Relaxed structures: Cmcm NaAlF4(010) on P63mc ZnO(11-20)

3 cells of NaAlF4(010) on 2 of ZnO(11-20), with [001] along [0001]; the film is strained by +3.5% and −0.2% in the plane and −1.0% along its normal. The learned potential PET-MAD placed the film on the substrate, for up to three pairs of terminations. DFT then relaxed up to 6 Å on each side of the interface, with the rest of the substrate held and the rest of the film rigid, and the same atoms of each slab alone.

The strained slab of Cmcm NaAlF4(010) alone (18 Al, 72 F and 18 Na atoms), relaxed in r2SCAN+rVV10:
108
Lattice="5.2019 0 0 0 11.1961 0 0 0 33.6" pbc="T T F"
Na 1.507 0.85 7.014
F 0.182 2.716 6.994
F 2.832 2.716 6.997
Na 1.508 4.582 7.014
F 0.182 6.448 6.995
F 2.832 6.448 6.997
Na 1.507 8.314 7.014
F 0.182 10.18 6.994
F 2.833 10.18 6.997
Al 4.109 2.716 8.189
Al 4.109 6.448 8.189
Al 4.109 10.18 8.189
F 4.109 0.85 8.275
F 4.11 4.582 8.274
F 4.109 8.314 8.274
F 0.207 2.716 9.489
F 2.812 2.716 9.492
F 0.208 6.448 9.489
F 2.811 6.449 9.491
F 0.207 10.181 9.49
F 2.813 10.18 9.493
F 1.508 0.85 10.7
F 1.508 4.582 10.7
F 1.509 8.314 10.7
Al 1.508 2.716 10.76
Al 1.508 6.448 10.76
Al 1.508 10.18 10.76
F 0.259 2.716 12.008
F 2.756 2.717 12.01
F 0.259 6.448 12.008
F 2.756 6.449 12.01
F 0.259 10.18 12.008
F 2.756 10.181 12.01
Na 4.109 0.85 12.32
Na 4.109 4.582 12.32
Na 4.109 8.315 12.32
Na 1.508 2.716 13.973
Na 1.508 6.448 13.973
Na 1.508 10.18 13.973
F 0.154 0.847 14.285
F 2.859 0.851 14.287
F 0.154 4.58 14.285
F 2.859 4.583 14.287
F 0.154 8.312 14.285
F 2.859 8.315 14.287
Al 4.109 0.849 15.536
Al 4.109 4.581 15.536
Al 4.109 8.313 15.536
F 4.107 2.716 15.594
F 4.107 6.448 15.594
F 4.107 10.18 15.594
F 0.209 0.85 16.798
F 2.812 0.85 16.804
F 0.209 4.582 16.798
F 2.812 4.582 16.804
F 0.209 8.314 16.798
F 2.812 8.314 16.804
F 1.507 2.716 18.005
F 1.507 6.448 18.005
F 1.507 10.18 18.005
Al 1.508 0.849 18.064
Al 1.508 4.582 18.064
Al 1.508 8.313 18.064
F 0.259 0.85 19.314
F 2.756 0.851 19.316
F 0.259 4.582 19.314
F 2.756 4.583 19.316
F 0.259 8.314 19.314
F 2.756 8.315 19.316
Na 4.109 2.716 19.626
Na 4.109 6.448 19.626
Na 4.109 10.181 19.626
Na 1.508 0.85 21.279
Na 1.508 4.582 21.279
Na 1.508 8.314 21.279
F 0.154 2.714 21.591
F 2.859 2.717 21.593
F 0.154 6.446 21.591
F 2.859 6.449 21.593
F 0.154 10.178 21.591
F 2.859 10.181 21.593
Al 4.109 2.715 22.841
Al 4.109 6.447 22.841
Al 4.109 10.179 22.841
F 4.107 0.85 22.902
F 4.107 4.582 22.902
F 4.107 8.314 22.902
F 0.212 2.716 24.108
F 2.808 2.714 24.113
F 0.212 6.448 24.108
F 2.808 6.446 24.113
F 0.212 10.18 24.108
F 2.808 10.178 24.113
F 1.506 0.848 25.327
F 1.506 4.58 25.327
F 1.506 8.312 25.327
Al 1.508 2.713 25.414
Al 1.508 6.445 25.414
Al 1.508 10.177 25.414
Na 4.109 0.849 26.569
F 0.228 2.714 26.605
F 2.785 2.714 26.609
Na 4.109 4.581 26.569
F 0.228 6.446 26.605
F 2.785 6.446 26.609
Na 4.109 8.313 26.569
F 0.228 10.178 26.605
F 2.785 10.178 26.609
